Relaxed crystal structures

HfZrO4 (P-4m2), relaxed in PBEsol:
{"group": "P-4m2", "cell": {"a": 3.576, "c": 5.172}, "sites": [["Hf", "1a", 0, 0, 0], ["Zr", "1c", 0.5, 0.5, 0.5], ["O", "2g", 0, 0.5, 0.1996], ["O", "2g", 0, 0.5, 0.7018]]}

ScTaO4 (I41md), relaxed in PBEsol:
{"group": "I4_1md", "cell": {"a": 6.718, "c": 6.261}, "sites": [["Sc", "4a", 0, 0, 0], ["Ta", "4a", 0, 0, 0.5107], ["O", "8b", 0, 0.3069, 0.9862], ["O", "8b", 0, 0.3017, 0.5132]]}

ScTaO4 (Cmmm), relaxed in PBEsol:
{"group": "Cmmm", "cell": {"a": 6.844, "b": 6.648, "c": 3.108}, "sites": [["Sc", "2a", 0, 0, 0], ["Ta", "2c", 0.5, 0, 0.5], ["O", "4g", 0.313, 0, 0], ["O", "4j", 0, 0.2057, 0.5]]}

ScNbO4 (I41md), relaxed in PBEsol:
{"group": "I4_1md", "cell": {"a": 6.726, "c": 6.246}, "sites": [["Sc", "4a", 0, 0, 0], ["Nb", "4a", 0, 0, 0.5096], ["O", "8b", 0, 0.3072, 0.9835], ["O", "8b", 0, 0.3021, 0.5102]]}
